Relaxed crystal structures

LaPr3Co8P8 (P4/mmm), relaxed in r2SCAN:
{"group": "P4/mmm", "cell": {"a": 3.844, "c": 21.033}, "sites": [["La", "1a", 0, 0, 0], ["Pr", "1b", 0, 0, 0.5], ["Pr", "2h", 0.5, 0.5, 0.2523], ["Co", "4i", 0, 0.5, 0.1285], ["Co", "4i", 0, 0.5, 0.376], ["P", "2g", 0, 0, 0.18], ["P", "2g", 0, 0, 0.3242], ["P", "2h", 0.5, 0.5, 0.0767], ["P", "2h", 0.5, 0.5, 0.4278]]}

LaPr3Co8As8 (P4/mmm), relaxed in r2SCAN:
{"group": "P4/mmm", "cell": {"a": 4.059, "c": 20.511}, "sites": [["La", "1a", 0, 0, 0], ["Pr", "1b", 0, 0, 0.5], ["Pr", "2h", 0.5, 0.5, 0.2524], ["Co", "4i", 0, 0.5, 0.1286], ["Co", "4i", 0, 0.5, 0.3763], ["As", "2g", 0, 0, 0.1837], ["As", "2g", 0, 0, 0.3205], ["As", "2h", 0.5, 0.5, 0.0727], ["As", "2h", 0.5, 0.5, 0.4315]]}

Pr3ScCo8Sb8 (P4/mmm), relaxed in r2SCAN:
{"group": "P4/mmm", "cell": {"a": 4.3, "c": 21.392}, "sites": [["Sc", "1a", 0, 0, 0], ["Pr", "1b", 0, 0, 0.5], ["Pr", "2h", 0.5, 0.5, 0.2474], ["Co", "4i", 0, 0.5, 0.12], ["Co", "4i", 0, 0.5, 0.3735], ["Sb", "2g", 0, 0, 0.1782], ["Sb", "2g", 0, 0, 0.3164], ["Sb", "2h", 0.5, 0.5, 0.065], ["Sb", "2h", 0.5, 0.5, 0.4308]]}

LaPr3Co8Sb8 (P4/mmm), relaxed in r2SCAN:
{"group": "P4/mmm", "cell": {"a": 4.35, "c": 21.43}, "sites": [["La", "1a", 0, 0, 0], ["Pr", "1b", 0, 0, 0.5], ["Pr", "2h", 0.5, 0.5, 0.2505], ["Co", "4i", 0, 0.5, 0.1259], ["Co", "4i", 0, 0.5, 0.3753], ["Sb", "2g", 0, 0, 0.1817], ["Sb", "2g", 0, 0, 0.3193], ["Sb", "2h", 0.5, 0.5, 0.0696], ["Sb", "2h", 0.5, 0.5, 0.4312]]}

PrCo2P2 (I4/mmm), relaxed in r2SCAN:
{"group": "I4/mmm", "cell": {"a": 3.849, "c": 10.408}, "sites": [["Pr", "2a", 0, 0, 0], ["Co", "4d", 0, 0.5, 0.25], ["P", "4e", 0, 0, 0.3545]]}

Pr3ScCo8As8 (P4/mmm), relaxed in r2SCAN:
{"group": "P4/mmm", "cell": {"a": 4.014, "c": 20.258}, "sites": [["Sc", "1a", 0, 0, 0], ["Pr", "1b", 0, 0, 0.5], ["Pr", "2h", 0.5, 0.5, 0.2448], ["Co", "4i", 0, 0.5, 0.1152], ["Co", "4i", 0, 0.5, 0.3728], ["As", "2g", 0, 0, 0.1743], ["As", "2g", 0, 0, 0.3158], ["As", "2h", 0.5, 0.5, 0.061], ["As", "2h", 0.5, 0.5, 0.4297]]}
